Relaxed structures from a DFT study of gaseous Co(SiCl3)(CO); name: carbonyl(trichlorosilyl)cobalt

They can include metastable forms and fragments. An ion may have rearranged or come apart. Learned potentials proposed many of the starting structures.

The neutral form of Co(SiCl3)(CO) (1 C, 3 Cl, 1 Co, 1 O and 1 Si atoms, triplet), relaxed in ωB97X-D3(BJ):
7
pbc="F F F"
Co 0.356 -0.528 0.785
Cl -0.025 2.738 -0.959
Si -0.441 0.709 -1.056
Cl 0.324 0.104 -2.886
Cl -2.499 0.609 -1.293
C 0.963 -1.518 2.26
O 1.322 -2.115 3.149

The cation of Co(SiCl3)(CO) (1 C, 3 Cl, 1 Co, 1 O and 1 Si atoms, charge +1, doublet), relaxed in ωB97X-D3(BJ):
7
pbc="F F F"
Co -0.702 0.474 1.038
Cl 2.42 0.374 -0.814
Si 0.441 0.491 -0.827
Cl -0.406 -0.004 -2.55
Cl -0.263 2.365 -0.088
C -0.748 -1.302 1.504
O -0.742 -2.399 1.737

The anion of Co(SiCl3)(CO) (1 C, 3 Cl, 1 Co, 1 O and 1 Si atoms, charge -1, doublet), relaxed in ωB97X-D3(BJ):
7
pbc="F F F"
Co 0.36 -0.75 0.734
Cl 0.149 2.863 -0.512
Si -0.385 0.833 -0.833
Cl 0.237 0.596 -2.85
Cl -2.48 1.033 -1.107
C 0.883 -1.898 1.891
O 1.236 -2.676 2.679
